Relaxed structures from a DFT study of Ti at the Σ13 (510)[001] symmetric tilt grain boundary in fcc Cu

They can include metastable forms and reference structures, such as a clean host or a free molecule. Learned potentials proposed many of the starting structures, and made any amorphous part.

A periodic cell (Cu203Ti), relaxed in r2SCAN with the first 36 atoms held:
204
Lattice="10.727 0 0 0 9.1162 0 0 0 24.288" pbc="T T T"
Cu 2.682 0.606 0
Cu 6.257 0.606 0
Cu 9.833 0.606 0
Cu 0.894 4.289 0
Cu 4.47 4.289 0
Cu 8.045 4.289 0
Cu 2.682 6.128 0
Cu 6.257 6.128 0
Cu 9.833 6.128 0
Cu 0.894 7.963 0
Cu 4.47 7.963 0
Cu 8.045 7.963 0
Cu 2.682 2.718 1.156
Cu 6.257 2.718 1.156
Cu 9.833 2.718 1.156
Cu 0.894 0.916 1.518
Cu 4.47 0.916 1.518
Cu 8.045 0.916 1.518
Cu 2.682 8.123 1.769
Cu 6.257 8.123 1.769
Cu 9.833 8.123 1.769
Cu 0.894 6.397 1.901
Cu 4.47 6.397 1.901
Cu 8.045 6.397 1.901
Cu 0.894 6.397 22.387
Cu 4.47 6.397 22.387
Cu 8.045 6.397 22.387
Cu 2.682 8.123 22.519
Cu 6.257 8.123 22.519
Cu 9.833 8.123 22.519
Cu 0.894 0.916 22.77
Cu 4.47 0.916 22.77
Cu 8.045 0.916 22.77
Cu 2.682 2.718 23.132
Cu 6.257 2.718 23.132
Cu 9.833 2.718 23.132
Cu 2.683 4.814 2.233
Cu 6.256 4.811 2.24
Cu 9.835 4.811 2.239
Cu 0.893 3.078 2.744
Cu 4.472 3.078 2.745
Cu 8.046 3.081 2.739
Cu 2.683 1.206 3.155
Cu 6.259 1.212 3.151
Cu 9.832 1.212 3.151
Cu 0.899 8.513 3.49
Cu 4.467 8.514 3.49
Cu 8.047 8.506 3.47
Cu 2.683 6.785 3.81
Cu 6.254 6.785 3.807
Cu 9.838 6.783 3.807
Cu 0.896 5.113 4.109
Cu 4.471 5.113 4.111
Cu 8.046 5.116 4.103
Cu 2.683 3.384 4.422
Cu 6.261 3.378 4.442
Cu 9.832 3.38 4.441
Cu 0.891 1.585 4.821
Cu 4.477 1.585 4.822
Cu 8.048 1.584 4.82
Cu 2.684 8.909 5.23
Cu 6.277 8.906 5.194
Cu 9.82 8.906 5.195
Cu 0.898 7.147 5.593
Cu 4.473 7.148 5.593
Cu 8.049 7.155 5.586
Cu 2.685 5.396 5.917
Cu 6.264 5.415 5.915
Cu 9.834 5.417 5.915
Cu 0.889 3.69 6.216
Cu 4.482 3.691 6.217
Cu 8.05 3.688 6.213
Cu 2.686 1.973 6.524
Cu 6.271 1.952 6.548
Cu 9.827 1.951 6.547
Cu 0.875 0.19 6.915
Cu 4.5 0.191 6.915
Cu 8.05 0.194 6.93
Cu 2.69 7.492 7.323
Cu 6.259 7.523 7.313
Cu 9.841 7.523 7.314
Cu 0.898 5.716 7.699
Cu 4.476 5.715 7.699
Cu 8.051 5.754 7.68
Cu 2.686 3.972 8.043
Cu 6.297 4.017 8.025
Cu 9.804 4.017 8.025
Cu 0.846 2.349 8.339
Cu 4.527 2.35 8.339
Cu 8.053 2.32 8.343
Ti 2.688 0.613 8.695
Cu 6.265 0.59 8.664
Cu 9.839 0.587 8.662
Cu 0.886 7.87 9.01
Cu 4.495 7.871 9.012
Cu 8.051 7.893 8.991
Cu 2.689 6.014 9.418
Cu 6.28 6.028 9.403
Cu 9.822 6.027 9.405
Cu 0.88 4.303 9.903
Cu 4.496 4.301 9.902
Cu 8.051 4.309 9.906
Cu 6.287 2.721 10.258
Cu 9.819 2.722 10.257
Cu 2.687 2.757 10.282
Cu 0.854 1.015 10.424
Cu 4.522 1.016 10.423
Cu 8.054 0.979 10.386
Cu 6.277 8.198 10.641
Cu 9.83 8.196 10.64
Cu 2.692 8.137 10.694
Cu 0.879 6.38 11.007
Cu 4.502 6.377 11.009
Cu 8.05 6.401 11.005
Cu 2.691 1.148 12.139
Cu 6.295 1.156 12.181
Cu 9.812 1.156 12.182
Cu 0.889 2.996 12.165
Cu 4.492 2.996 12.165
Cu 8.055 2.995 12.16
Cu 2.689 4.84 12.161
Cu 6.277 4.83 12.17
Cu 9.829 4.831 12.152
Cu 0.884 8.506 12.159
Cu 4.498 8.505 12.16
Cu 8.054 8.506 12.17
Cu 0.902 6.399 13.316
Cu 4.478 6.4 13.318
Cu 8.058 6.396 13.318
Cu 2.691 8.197 13.665
Cu 6.271 8.198 13.686
Cu 9.84 8.198 13.686
Cu 0.904 0.994 13.922
Cu 4.479 0.995 13.922
Cu 8.055 0.985 13.954
Cu 2.691 2.72 14.045
Cu 6.27 2.723 14.065
Cu 9.841 2.722 14.066
Cu 0.906 4.306 14.404
Cu 4.479 4.306 14.404
Cu 8.057 4.307 14.407
Cu 2.69 6.038 14.904
Cu 6.266 6.033 14.905
Cu 9.845 6.034 14.907
Cu 0.905 7.905 15.309
Cu 4.475 7.906 15.309
Cu 8.055 7.899 15.317
Cu 2.69 0.603 15.633
Cu 6.26 0.6 15.651
Cu 9.847 0.6 15.651
Cu 0.902 2.328 15.964
Cu 4.476 2.328 15.964
Cu 8.052 2.331 15.972
Cu 2.69 3.996 16.263
Cu 6.263 3.997 16.271
Cu 9.844 3.997 16.272
Cu 0.903 5.734 16.604
Cu 4.475 5.734 16.602
Cu 8.053 5.732 16.607
Cu 2.689 7.532 16.977
Cu 6.262 7.527 16.978
Cu 9.843 7.528 16.98
Cu 0.904 0.202 17.369
Cu 4.472 0.202 17.369
Cu 8.051 0.201 17.37
Cu 2.687 1.954 17.743
Cu 6.261 1.955 17.75
Cu 9.839 1.955 17.75
Cu 0.901 3.694 18.078
Cu 4.472 3.694 18.077
Cu 8.05 3.693 18.081
Cu 2.687 5.422 18.371
Cu 6.261 5.422 18.372
Cu 9.84 5.422 18.372
Cu 0.901 7.16 18.703
Cu 4.473 7.16 18.702
Cu 8.049 7.16 18.701
Cu 2.686 8.915 19.085
Cu 6.259 8.913 19.081
Cu 9.838 8.913 19.082
Cu 0.898 1.588 19.47
Cu 4.471 1.589 19.47
Cu 8.047 1.587 19.471
Cu 2.684 3.381 19.845
Cu 6.259 3.383 19.845
Cu 9.837 3.383 19.846
Cu 0.896 5.118 20.184
Cu 4.471 5.117 20.184
Cu 8.047 5.119 20.18
Cu 2.684 6.786 20.484
Cu 6.259 6.786 20.482
Cu 9.835 6.787 20.483
Cu 0.896 8.515 20.806
Cu 4.472 8.515 20.805
Cu 8.046 8.515 20.804
Cu 2.683 1.214 21.139
Cu 6.258 1.214 21.137
Cu 9.834 1.214 21.138
Cu 0.894 3.08 21.547
Cu 4.47 3.08 21.546
Cu 8.046 3.081 21.544
Cu 2.681 4.81 22.048
Cu 6.258 4.811 22.048
Cu 9.831 4.811 22.049

A periodic cell (Cu203Ti), relaxed in r2SCAN with the first 36 atoms held:
204
Lattice="10.727 0 0 0 9.1162 0 0 0 24.288" pbc="T T T"
Cu 2.682 0.606 0
Cu 6.257 0.606 0
Cu 9.833 0.606 0
Cu 0.894 4.289 0
Cu 4.47 4.289 0
Cu 8.045 4.289 0
Cu 2.682 6.128 0
Cu 6.257 6.128 0
Cu 9.833 6.128 0
Cu 0.894 7.963 0
Cu 4.47 7.963 0
Cu 8.045 7.963 0
Cu 2.682 2.718 1.156
Cu 6.257 2.718 1.156
Cu 9.833 2.718 1.156
Cu 0.894 0.916 1.518
Cu 4.47 0.916 1.518
Cu 8.045 0.916 1.518
Cu 2.682 8.123 1.769
Cu 6.257 8.123 1.769
Cu 9.833 8.123 1.769
Cu 0.894 6.397 1.901
Cu 4.47 6.397 1.901
Cu 8.045 6.397 1.901
Cu 0.894 6.397 22.387
Cu 4.47 6.397 22.387
Cu 8.045 6.397 22.387
Cu 2.682 8.123 22.519
Cu 6.257 8.123 22.519
Cu 9.833 8.123 22.519
Cu 0.894 0.916 22.77
Cu 4.47 0.916 22.77
Cu 8.045 0.916 22.77
Cu 2.682 2.718 23.132
Cu 6.257 2.718 23.132
Cu 9.833 2.718 23.132
Cu 2.682 4.811 2.242
Cu 6.258 4.809 2.243
Cu 9.834 4.811 2.242
Cu 0.895 3.077 2.746
Cu 4.467 3.079 2.741
Cu 8.05 3.079 2.74
Cu 2.683 1.215 3.152
Cu 6.258 1.212 3.151
Cu 9.833 1.215 3.152
Cu 0.896 8.517 3.479
Cu 4.471 8.514 3.484
Cu 8.046 8.513 3.483
Cu 2.684 6.785 3.807
Cu 6.258 6.784 3.803
Cu 9.834 6.785 3.806
Cu 0.896 5.111 4.111
Cu 4.472 5.114 4.108
Cu 8.046 5.114 4.108
Cu 2.684 3.382 4.449
Cu 6.261 3.377 4.433
Cu 9.836 3.382 4.449
Cu 0.897 1.586 4.825
Cu 4.475 1.585 4.822
Cu 8.045 1.584 4.823
Cu 2.689 8.913 5.206
Cu 6.26 8.91 5.206
Cu 9.833 8.914 5.204
Cu 0.898 7.157 5.57
Cu 4.478 7.154 5.584
Cu 8.044 7.155 5.583
Cu 2.69 5.417 5.919
Cu 6.261 5.415 5.915
Cu 9.833 5.418 5.919
Cu 0.898 3.686 6.226
Cu 4.486 3.686 6.209
Cu 8.038 3.686 6.21
Cu 2.695 1.948 6.546
Cu 9.829 1.947 6.545
Cu 6.261 1.95 6.55
Cu 0.899 0.181 6.91
Cu 4.482 0.19 6.925
Cu 8.044 0.191 6.924
Cu 2.693 7.53 7.302
Cu 6.263 7.513 7.314
Cu 9.833 7.531 7.299
Cu 0.901 5.742 7.674
Cu 4.481 5.73 7.689
Cu 8.044 5.73 7.687
Cu 2.698 3.989 8.027
Cu 6.262 3.997 8.033
Cu 9.831 3.989 8.025
Cu 0.903 2.29 8.309
Cu 4.486 2.317 8.337
Cu 8.043 2.318 8.336
Cu 6.265 0.591 8.65
Cu 9.832 0.589 8.65
Cu 2.699 0.586 8.65
Cu 0.901 7.917 8.979
Cu 4.491 7.905 8.99
Cu 8.04 7.905 8.988
Cu 6.265 6.024 9.416
Cu 2.701 6.077 9.377
Cu 9.824 6.079 9.37
Cu 4.46 4.309 9.898
Cu 8.07 4.307 9.895
Ti 0.902 4.29 9.962
Cu 2.755 2.652 10.245
Cu 6.265 2.726 10.25
Cu 9.78 2.651 10.24
Cu 4.524 0.949 10.379
Cu 8.009 0.949 10.379
Cu 0.904 1.011 10.383
Cu 2.693 8.221 10.638
Cu 9.839 8.224 10.636
Cu 6.267 8.16 10.652
Cu 4.453 6.392 10.999
Cu 8.079 6.391 10.998
Cu 0.895 6.48 10.989
Cu 2.653 4.803 12.121
Cu 6.266 4.837 12.122
Cu 9.88 4.804 12.132
Cu 2.714 1.145 12.169
Cu 9.82 1.145 12.168
Cu 6.268 1.154 12.161
Cu 0.904 2.924 12.206
Cu 4.485 2.994 12.157
Cu 8.051 2.995 12.156
Cu 4.485 8.501 12.168
Cu 8.05 8.501 12.167
Cu 0.903 8.554 12.174
Cu 0.907 6.392 13.296
Cu 4.479 6.386 13.312
Cu 8.054 6.385 13.311
Cu 2.692 8.194 13.678
Cu 6.268 8.191 13.681
Cu 9.843 8.193 13.677
Cu 4.489 0.987 13.934
Cu 8.046 0.987 13.933
Cu 0.904 0.98 13.962
Cu 2.698 2.708 14.074
Cu 6.268 2.722 14.056
Cu 9.835 2.707 14.072
Cu 0.905 4.302 14.401
Cu 4.482 4.303 14.409
Cu 8.056 4.304 14.409
Cu 2.69 6.034 14.905
Cu 6.267 6.031 14.906
Cu 9.845 6.033 14.902
Cu 0.903 7.884 15.308
Cu 4.479 7.894 15.31
Cu 8.055 7.894 15.31
Cu 2.697 0.595 15.649
Cu 6.266 0.595 15.647
Cu 9.834 0.595 15.648
Cu 0.901 2.329 15.972
Cu 4.481 2.327 15.968
Cu 8.049 2.327 15.967
Cu 2.69 3.997 16.268
Cu 6.266 3.996 16.273
Cu 9.841 3.997 16.266
Cu 0.902 5.726 16.607
Cu 4.478 5.732 16.608
Cu 8.053 5.731 16.607
Cu 2.69 7.525 16.98
Cu 6.265 7.524 16.98
Cu 9.841 7.524 16.98
Cu 0.899 0.196 17.36
Cu 4.476 0.198 17.369
Cu 8.051 0.198 17.369
Cu 2.688 1.953 17.748
Cu 6.263 1.952 17.748
Cu 9.837 1.954 17.748
Cu 0.899 3.689 18.082
Cu 4.473 3.692 18.079
Cu 8.052 3.692 18.078
Cu 2.687 5.42 18.373
Cu 6.263 5.42 18.375
Cu 9.839 5.42 18.373
Cu 0.899 7.159 18.702
Cu 4.474 7.159 18.704
Cu 8.05 7.159 18.703
Cu 2.684 8.912 19.082
Cu 6.261 8.912 19.081
Cu 9.838 8.912 19.083
Cu 0.897 1.583 19.469
Cu 4.472 1.586 19.47
Cu 8.047 1.585 19.47
Cu 2.684 3.381 19.848
Cu 6.26 3.381 19.844
Cu 9.836 3.381 19.847
Cu 0.896 5.117 20.182
Cu 4.472 5.117 20.182
Cu 8.047 5.117 20.182
Cu 2.685 6.785 20.485
Cu 6.26 6.786 20.483
Cu 9.835 6.785 20.484
Cu 0.896 8.512 20.807
Cu 4.471 8.514 20.805
Cu 8.046 8.514 20.805
Cu 2.683 1.212 21.138
Cu 6.258 1.212 21.138
Cu 9.834 1.213 21.138
Cu 0.894 3.08 21.546
Cu 4.471 3.08 21.544
Cu 8.045 3.08 21.545
Cu 2.681 4.811 22.049
Cu 6.257 4.81 22.048
Cu 9.832 4.81 22.049

A periodic cell (Cu203Ti), relaxed in r2SCAN with the first 36 atoms held:
204
Lattice="10.727 0 0 0 9.1162 0 0 0 24.288" pbc="T T T"
Cu 2.682 0.606 0
Cu 6.257 0.606 0
Cu 9.833 0.606 0
Cu 0.894 4.289 0
Cu 4.47 4.289 0
Cu 8.045 4.289 0
Cu 2.682 6.128 0
Cu 6.257 6.128 0
Cu 9.833 6.128 0
Cu 0.894 7.963 0
Cu 4.47 7.963 0
Cu 8.045 7.963 0
Cu 2.682 2.718 1.156
Cu 6.257 2.718 1.156
Cu 9.833 2.718 1.156
Cu 0.894 0.916 1.518
Cu 4.47 0.916 1.518
Cu 8.045 0.916 1.518
Cu 2.682 8.123 1.769
Cu 6.257 8.123 1.769
Cu 9.833 8.123 1.769
Cu 0.894 6.397 1.901
Cu 4.47 6.397 1.901
Cu 8.045 6.397 1.901
Cu 0.894 6.397 22.387
Cu 4.47 6.397 22.387
Cu 8.045 6.397 22.387
Cu 2.682 8.123 22.519
Cu 6.257 8.123 22.519
Cu 9.833 8.123 22.519
Cu 0.894 0.916 22.77
Cu 4.47 0.916 22.77
Cu 8.045 0.916 22.77
Cu 2.682 2.718 23.132
Cu 6.257 2.718 23.132
Cu 9.833 2.718 23.132
Cu 2.681 4.811 2.241
Cu 6.258 4.811 2.239
Cu 9.835 4.811 2.242
Cu 0.895 3.079 2.743
Cu 4.47 3.081 2.74
Cu 8.046 3.081 2.739
Cu 6.258 1.212 3.147
Cu 2.681 1.212 3.151
Cu 9.835 1.212 3.151
Cu 0.895 8.512 3.485
Cu 4.47 8.513 3.483
Cu 8.048 8.512 3.482
Cu 2.681 6.785 3.805
Cu 6.259 6.786 3.803
Cu 9.837 6.785 3.805
Cu 0.896 5.118 4.104
Cu 4.471 5.116 4.104
Cu 8.049 5.117 4.104
Cu 2.685 3.382 4.44
Cu 6.26 3.38 4.436
Cu 9.835 3.382 4.44
Cu 0.897 1.58 4.821
Cu 4.472 1.585 4.814
Cu 8.048 1.585 4.814
Cu 2.686 8.912 5.21
Cu 6.261 8.914 5.2
Cu 9.836 8.912 5.209
Cu 0.899 7.155 5.587
Cu 4.465 7.155 5.581
Cu 8.058 7.155 5.58
Cu 2.687 5.419 5.921
Cu 6.262 5.414 5.907
Cu 9.837 5.419 5.92
Cu 0.899 3.696 6.197
Cu 4.476 3.69 6.209
Cu 8.048 3.69 6.207
Cu 2.691 1.954 6.535
Cu 6.262 1.954 6.536
Cu 9.834 1.954 6.534
Cu 0.899 0.182 6.927
Cu 4.479 0.198 6.917
Cu 8.046 0.199 6.916
Cu 2.683 7.526 7.32
Cu 6.264 7.514 7.272
Cu 9.844 7.527 7.319
Cu 0.901 5.731 7.688
Cu 4.481 5.724 7.683
Cu 8.046 5.723 7.681
Cu 2.696 3.988 8.023
Cu 6.263 3.995 8.021
Cu 9.832 3.988 8.022
Cu 0.901 2.317 8.276
Cu 4.485 2.325 8.323
Cu 8.043 2.326 8.323
Cu 2.695 0.61 8.634
Cu 6.265 0.594 8.643
Cu 9.833 0.61 8.633
Cu 4.521 7.888 8.948
Cu 8.012 7.887 8.948
Cu 0.901 7.892 9.027
Cu 2.699 6.021 9.387
Cu 6.266 6.032 9.395
Cu 9.83 6.023 9.384
Cu 0.901 4.242 9.834
Cu 4.489 4.304 9.898
Cu 8.042 4.304 9.896
Cu 2.713 2.718 10.24
Cu 6.267 2.709 10.232
Cu 9.818 2.717 10.24
Cu 0.902 1.034 10.347
Cu 4.491 0.99 10.366
Cu 8.042 0.989 10.367
Cu 2.751 8.21 10.56
Cu 6.269 8.199 10.633
Cu 9.782 8.211 10.561
Cu 0.899 6.288 10.973
Cu 4.478 6.403 10.984
Cu 8.058 6.401 10.986
Cu 2.708 1.155 12.147
Cu 6.268 1.153 12.147
Cu 9.827 1.155 12.147
Cu 0.905 2.981 12.145
Cu 4.508 3.004 12.145
Cu 8.029 3.003 12.145
Cu 2.711 4.812 12.131
Cu 6.268 4.862 12.132
Ti 0.903 8.437 12.143
Cu 4.474 8.512 12.147
Cu 8.062 8.511 12.15
Cu 9.826 4.812 12.158
Cu 0.911 6.292 13.325
Cu 4.479 6.401 13.304
Cu 8.053 6.403 13.307
Cu 2.751 8.212 13.732
Cu 6.266 8.199 13.664
Cu 9.786 8.211 13.735
Cu 0.907 1.031 13.942
Cu 4.492 0.99 13.928
Cu 8.043 0.99 13.929
Cu 2.715 2.72 14.051
Cu 6.267 2.713 14.056
Cu 9.822 2.719 14.05
Cu 4.491 4.306 14.394
Cu 8.045 4.305 14.392
Cu 0.906 4.243 14.458
Cu 2.706 6.024 14.91
Cu 6.266 6.032 14.899
Cu 9.833 6.023 14.904
Cu 0.904 7.895 15.269
Cu 4.519 7.886 15.344
Cu 8.012 7.888 15.343
Cu 6.266 0.596 15.648
Cu 2.696 0.611 15.657
Cu 9.835 0.611 15.657
Cu 0.901 2.317 16.013
Cu 4.486 2.327 15.968
Cu 8.045 2.328 15.967
Cu 2.698 3.987 16.269
Cu 6.266 3.994 16.269
Cu 9.835 3.989 16.27
Cu 0.902 5.731 16.602
Cu 4.484 5.724 16.613
Cu 8.048 5.724 16.609
Cu 2.685 7.527 16.972
Cu 6.266 7.514 17.016
Cu 9.845 7.526 16.969
Cu 0.899 0.184 17.366
Cu 4.48 0.2 17.373
Cu 8.048 0.2 17.373
Cu 2.692 1.953 17.756
Cu 6.263 1.954 17.755
Cu 9.834 1.954 17.756
Cu 0.899 3.696 18.094
Cu 4.477 3.689 18.084
Cu 8.049 3.69 18.084
Cu 2.688 5.419 18.369
Cu 6.264 5.415 18.381
Cu 9.838 5.419 18.368
Cu 0.898 7.155 18.703
Cu 4.467 7.157 18.71
Cu 8.059 7.156 18.709
Cu 2.686 8.912 19.081
Cu 6.262 8.913 19.09
Cu 9.836 8.911 19.081
Cu 0.897 1.582 19.47
Cu 4.473 1.585 19.477
Cu 8.047 1.586 19.477
Cu 2.685 3.381 19.85
Cu 9.834 3.382 19.849
Cu 6.26 3.38 19.853
Cu 0.896 5.118 20.184
Cu 4.471 5.116 20.185
Cu 8.048 5.117 20.185
Cu 2.683 6.784 20.484
Cu 6.26 6.784 20.486
Cu 9.838 6.784 20.484
Cu 0.896 8.513 20.805
Cu 4.47 8.513 20.807
Cu 8.048 8.513 20.807
Cu 2.682 1.212 21.139
Cu 6.259 1.212 21.142
Cu 9.836 1.212 21.138
Cu 0.894 3.079 21.546
Cu 4.47 3.081 21.549
Cu 8.046 3.081 21.549
Cu 2.679 4.811 22.048
Cu 9.833 4.811 22.049
Cu 6.257 4.811 22.051

A slab (Cu203Ti), relaxed in r2SCAN with the first 36 atoms held:
204
Lattice="10.727 0 0 0 9.1162 0 0 0 36.42" pbc="T T F"
Cu 0.897 6.409 17.013
Cu 4.473 6.409 17.013
Cu 8.048 6.409 17.013
Cu 2.685 8.138 17.146
Cu 6.261 8.138 17.146
Cu 9.836 8.138 17.146
Cu 0.897 0.931 17.391
Cu 4.473 0.931 17.391
Cu 8.048 0.931 17.391
Cu 2.685 2.721 17.74
Cu 6.261 2.721 17.74
Cu 9.836 2.721 17.74
Cu 2.685 0.624 18.911
Cu 6.261 0.624 18.911
Cu 9.836 0.624 18.911
Cu 0.897 4.307 18.859
Cu 4.473 4.307 18.859
Cu 8.048 4.307 18.859
Cu 2.685 6.146 18.915
Cu 6.261 6.146 18.915
Cu 9.836 6.146 18.915
Cu 0.897 7.982 18.912
Cu 4.473 7.982 18.912
Cu 8.048 7.982 18.912
Cu 2.685 2.747 20.052
Cu 6.261 2.747 20.052
Cu 9.836 2.747 20.052
Cu 0.897 0.942 20.418
Cu 4.473 0.942 20.418
Cu 8.048 0.942 20.418
Cu 2.685 8.139 20.676
Cu 6.261 8.139 20.676
Cu 9.836 8.139 20.676
Cu 0.897 6.412 20.809
Cu 4.473 6.412 20.809
Cu 8.048 6.412 20.809
Cu 0.903 8.667 6.488
Cu 4.479 8.668 6.487
Cu 8.054 8.668 6.488
Cu 2.691 1.254 6.797
Cu 6.267 1.254 6.797
Cu 9.842 1.254 6.798
Cu 0.903 2.987 7.113
Cu 4.479 2.987 7.113
Cu 8.055 2.986 7.113
Cu 2.691 4.728 7.43
Cu 6.267 4.728 7.43
Cu 9.843 4.728 7.43
Cu 0.903 6.477 7.716
Cu 4.479 6.477 7.715
Cu 8.054 6.477 7.716
Cu 2.691 8.204 8.065
Cu 6.266 8.204 8.066
Cu 9.842 8.204 8.065
Cu 0.904 0.898 8.487
Cu 4.479 0.899 8.486
Cu 8.055 0.899 8.487
Cu 2.691 2.661 8.823
Cu 6.267 2.661 8.824
Cu 9.843 2.662 8.823
Cu 0.904 4.414 9.139
Cu 4.48 4.413 9.139
Cu 8.055 4.413 9.139
Cu 2.692 6.15 9.475
Cu 6.268 6.15 9.475
Cu 9.843 6.15 9.475
Cu 0.904 7.896 9.842
Cu 4.479 7.896 9.842
Cu 8.055 7.896 9.841
Cu 2.692 0.539 10.216
Cu 6.267 0.539 10.216
Cu 9.843 0.538 10.216
Cu 0.904 2.304 10.576
Cu 4.479 2.304 10.576
Cu 8.055 2.304 10.576
Cu 2.692 4.048 10.915
Cu 6.268 4.048 10.915
Cu 9.843 4.048 10.915
Cu 0.904 5.785 11.242
Cu 4.479 5.785 11.242
Cu 8.055 5.785 11.242
Cu 2.691 7.535 11.584
Cu 6.267 7.535 11.583
Cu 9.842 7.535 11.584
Cu 0.902 0.185 11.957
Cu 4.478 0.185 11.957
Cu 8.053 0.185 11.957
Cu 2.69 1.948 12.334
Cu 6.265 1.948 12.334
Cu 9.84 1.948 12.334
Cu 0.901 3.702 12.686
Cu 4.477 3.702 12.685
Cu 8.052 3.702 12.685
Cu 2.689 5.444 13.007
Cu 6.264 5.444 13.008
Cu 9.84 5.444 13.007
Cu 0.9 7.179 13.333
Cu 4.477 7.179 13.334
Cu 8.052 7.179 13.334
Cu 2.688 8.923 13.687
Cu 6.263 8.923 13.688
Cu 9.839 8.923 13.687
Cu 0.9 1.591 14.066
Cu 4.476 1.592 14.066
Cu 8.051 1.592 14.066
Cu 2.688 3.385 14.448
Cu 6.263 3.385 14.448
Cu 9.838 3.385 14.448
Cu 0.899 5.128 14.799
Cu 4.475 5.127 14.8
Cu 8.051 5.127 14.8
Cu 2.687 6.803 15.112
Cu 6.262 6.802 15.113
Cu 9.838 6.803 15.112
Cu 0.898 8.531 15.427
Cu 4.474 8.531 15.427
Cu 8.05 8.531 15.427
Cu 2.686 1.22 15.744
Cu 6.261 1.22 15.746
Cu 9.837 1.22 15.745
Cu 0.898 3.086 16.15
Cu 4.473 3.086 16.152
Cu 8.05 3.086 16.152
Cu 2.684 4.819 16.666
Cu 6.26 4.819 16.666
Cu 9.836 4.819 16.666
Cu 2.687 4.828 21.165
Cu 6.26 4.825 21.166
Cu 9.833 4.827 21.167
Cu 0.898 3.104 21.648
Cu 4.473 3.095 21.657
Cu 8.049 3.094 21.657
Cu 2.687 1.237 22.055
Cu 6.261 1.239 22.055
Cu 9.834 1.238 22.055
Cu 0.897 8.538 22.385
Cu 4.475 8.544 22.383
Cu 8.048 8.543 22.383
Cu 2.683 6.811 22.717
Cu 6.261 6.804 22.703
Cu 9.837 6.81 22.718
Cu 0.898 5.135 23.025
Cu 4.472 5.131 23.023
Cu 8.05 5.13 23.024
Cu 2.687 3.392 23.366
Cu 6.261 3.393 23.364
Cu 9.838 3.394 23.364
Cu 0.898 1.608 23.721
Cu 4.473 1.603 23.743
Cu 8.05 1.604 23.744
Cu 2.69 8.942 24.116
Cu 6.263 8.941 24.116
Cu 9.835 8.943 24.116
Cu 0.899 7.192 24.498
Cu 4.49 7.186 24.469
Cu 8.037 7.186 24.468
Cu 2.689 5.439 24.825
Cu 6.264 5.445 24.825
Cu 9.836 5.439 24.824
Cu 0.9 3.693 25.133
Cu 4.479 3.711 25.138
Cu 8.049 3.711 25.139
Cu 2.691 1.976 25.484
Cu 6.263 1.968 25.477
Cu 9.838 1.973 25.485
Cu 0.902 0.233 25.836
Cu 4.477 0.208 25.853
Cu 8.05 0.207 25.853
Cu 2.713 7.544 26.211
Cu 9.817 7.544 26.211
Cu 6.264 7.551 26.226
Cu 0.901 5.77 26.581
Cu 4.475 5.798 26.591
Cu 8.055 5.799 26.59
Cu 2.694 4.06 26.935
Cu 6.265 4.076 26.925
Cu 9.835 4.058 26.936
Cu 4.495 2.347 27.249
Cu 8.034 2.345 27.249
Cu 0.903 2.329 27.282
Cu 2.712 0.594 27.603
Cu 6.264 0.571 27.585
Cu 9.817 0.595 27.604
Ti 0.9 7.915 28.002
Cu 4.462 7.92 27.957
Cu 8.068 7.921 27.957
Cu 2.716 6.078 28.41
Cu 6.264 6.111 28.358
Cu 9.813 6.079 28.412
Cu 0.9 4.401 28.711
Cu 4.51 4.362 28.715
Cu 8.02 4.361 28.716
Cu 6.265 2.62 28.982
Cu 2.704 2.66 28.978
Cu 9.826 2.658 28.978
Cu 4.487 0.92 29.296
Cu 8.043 0.919 29.295
Cu 0.901 0.938 29.363
Cu 6.264 8.289 29.623
Cu 2.723 8.296 29.713
Cu 9.806 8.295 29.716
Cu 0.901 6.587 30.038
Cu 4.513 6.559 29.956
Cu 8.014 6.558 29.957
